Relaxed crystal structures

MgMn2Pd3 (P4/mmm), relaxed in r2SCAN:
{"group": "P4/mmm", "cell": {"a": 2.908, "c": 10.719}, "sites": [["Mg", "1a", 0, 0, 0], ["Mn", "2g", 0, 0, 0.3338], ["Pd", "1d", 0.5, 0.5, 0.5], ["Pd", "2h", 0.5, 0.5, 0.17]]}

MgMn2Pd3 (C2/m), relaxed in r2SCAN:
{"group": "C2/m", "cell": {"a": 8.145, "b": 4.147, "c": 5.431, "beta": 99.4}, "sites": [["Mg", "2a", 0, 0, 0], ["Mn", "4i", 0.3289, 0, 0.6591], ["Pd", "2c", 0, 0, 0.5], ["Pd", "4i", 0.3358, 0, 0.1672]]}

MgMn2Pd3 (P2/m), relaxed in r2SCAN:
{"group": "P2/m", "cell": {"a": 4.576, "b": 2.921, "c": 6.849, "beta": 99.36}, "sites": [["Mg", "1a", 0, 0, 0], ["Mn", "2m", 0.6515, 0, 0.3362], ["Pd", "1e", 0.5, 0.5, 0], ["Pd", "2n", 0.1535, 0.5, 0.3357]]}

MgMn2Pd3 (P2/m), relaxed in r2SCAN:
{"group": "P2/m", "cell": {"a": 4.579, "b": 2.908, "c": 89.601, "beta": 100.27}, "sites": [["Mg", "1a", 0, 0, 0], ["Mg", "2m", 0.5215, 0, 0.0261], ["Mg", "2m", 0.0452, 0, 0.0521], ["Mg", "2m", 0.5666, 0, 0.0782], ["Mg", "2m", 0.0885, 0, 0.1042], ["Mg", "2m", 0.6137, 0, 0.1304], ["Mg", "2m", 0.1431, 0, 0.1562], ["Mn", "2m", 0.6503, 0, 0.1824], ["Mn", "2m", 0.1248, 0, 0.2076], ["Mn", "2m", 0.8211, 0, 0.2329], ["Mn", "2m", 0.5202, 0, 0.2584], ["Mn", "2m", 0.2196, 0, 0.2839], ["Mn", "2m", 0.923, 0, 0.3093], ["Mn", "2m", 0.4125, 0, 0.3346], ["Mn", "2m", 0.1159, 0, 0.36], ["Mn", "2m", 0.8149, 0, 0.3855], ["Mn", "2m", 0.5137, 0, 0.411], ["Mn", "2m", 1.2091, 0, 0.4363], ["Mn", "2m", 0.6873, 0, 0.4618], ["Mn", "2m", 0.1601, 0, 0.4873], ["Pd", "1e", 0.5, 0.5, 0], ["Pd", "2n", 0.0213, 0.5, 0.0261], ["Pd", "2n", 0.5453, 0.5, 0.0521], ["Pd", "2n", 0.0666, 0.5, 0.0781], ["Pd", "2n", 0.5881, 0.5, 0.1043], ["Pd", "2n", 0.1134, 0.5, 0.1302], ["Pd", "2n", 0.6426, 0.5, 0.1566], ["Pd", "2n", 0.1461, 0.5, 0.1822], ["Pd", "2n", 0.6185, 0.5, 0.2077], ["Pd", "2n", 0.3204, 0.5, 0.2332], ["Pd", "2n", 0.0197, 0.5, 0.2584], ["Pd", "2n", 0.7212, 0.5, 0.2837], ["Pd", "2n", 0.4275, 0.5, 0.3092], ["Pd", "2n", 0.9079, 0.5, 0.3347], ["Pd", "2n", 0.6143, 0.5, 0.3602], ["Pd", "2n", 0.3154, 0.5, 0.3855], ["Pd", "2n", 1.0146, 0.5, 0.4107], ["Pd", "2n", 0.7147, 0.5, 0.4362], ["Pd", "2n", 0.1867, 0.5, 0.4618], ["Pd", "2n", 0.6556, 0.5, 0.4873]]}

MgMn2Pd3 (P2/m), relaxed in r2SCAN:
{"group": "P2/m", "cell": {"a": 4.584, "b": 2.911, "c": 88.017, "beta": 92.78}, "sites": [["Mg", "1a", 0, 0, 0], ["Mg", "2m", 0.5936, 0, 0.0261], ["Mg", "2m", 0.1863, 0, 0.0522], ["Mg", "2m", 0.7766, 0, 0.0784], ["Mg", "2m", 0.3649, 0, 0.1045], ["Mg", "2m", 0.9562, 0, 0.1308], ["Mg", "2m", 0.5241, 0, 0.1567], ["Mn", "2m", 1.0044, 0, 0.1828], ["Mn", "2m", 0.4141, 0, 0.2082], ["Mn", "2m", 0.8327, 0, 0.2337], ["Mn", "2m", 0.4668, 0, 0.259], ["Mn", "2m", 0.1026, 0, 0.2845], ["Mn", "2m", 0.7368, 0, 0.3099], ["Mn", "2m", 0.3719, 0, 0.3352], ["Mn", "2m", 0.0068, 0, 0.3606], ["Mn", "2m", 0.6417, 0, 0.3859], ["Mn", "2m", 0.2768, 0, 0.4113], ["Mn", "2m", 0.9121, 0, 0.4366], ["Mn", "2m", 0.5473, 0, 0.462], ["Mn", "2m", 0.1824, 0, 0.4873], ["Pd", "1e", 0.5, 0.5, 0], ["Pd", "2n", 0.0936, 0.5, 0.0261], ["Pd", "2n", 0.6869, 0.5, 0.0523], ["Pd", "2n", 0.2764, 0.5, 0.0783], ["Pd", "2n", 0.8655, 0.5, 0.1045], ["Pd", "2n", 0.4577, 0.5, 0.1305], ["Pd", "2n", 1.0307, 0.5, 0.1572], ["Pd", "2n", 0.5062, 0.5, 0.1828], ["Pd", "2n", 0.9128, 0.5, 0.2083], ["Pd", "2n", 0.3265, 0.5, 0.2337], ["Pd", "2n", -0.0349, 0.5, 0.2593], ["Pd", "2n", 0.6018, 0.5, 0.2846], ["Pd", "2n", 0.2362, 0.5, 0.3099], ["Pd", "2n", 0.8717, 0.5, 0.3353], ["Pd", "2n", 0.5066, 0.5, 0.3606], ["Pd", "2n", 0.1416, 0.5, 0.386], ["Pd", "2n", 0.7768, 0.5, 0.4113], ["Pd", "2n", 0.412, 0.5, 0.4366], ["Pd", "2n", 0.0472, 0.5, 0.462], ["Pd", "2n", 0.6824, 0.5, 0.4873]]}

MgMn2Pd3 (Pmmm), relaxed in r2SCAN:
{"group": "Pmmm", "cell": {"a": 8.783, "b": 2.915, "c": 3.535}, "sites": [["Mg", "1a", 0, 0, 0], ["Mn", "2i", 0.3372, 0, 0], ["Pd", "2l", 0.1729, 0.5, 0.5], ["Pd", "1h", 0.5, 0.5, 0.5]]}

MgMn2Pd3 (Cmme), relaxed in r2SCAN:
{"group": "Cmme", "cell": {"a": 5.87, "b": 7.019, "c": 8.785}, "sites": [["Mg", "4g", 0, 0.25, 0.1673], ["Mn", "4g", 0, 0.25, 0.5038], ["Mn", "4g", 0, 0.25, 0.8294], ["Pd", "4a", 0.25, 0, 0], ["Pd", "8l", 0.25, 0, 0.3359]]}
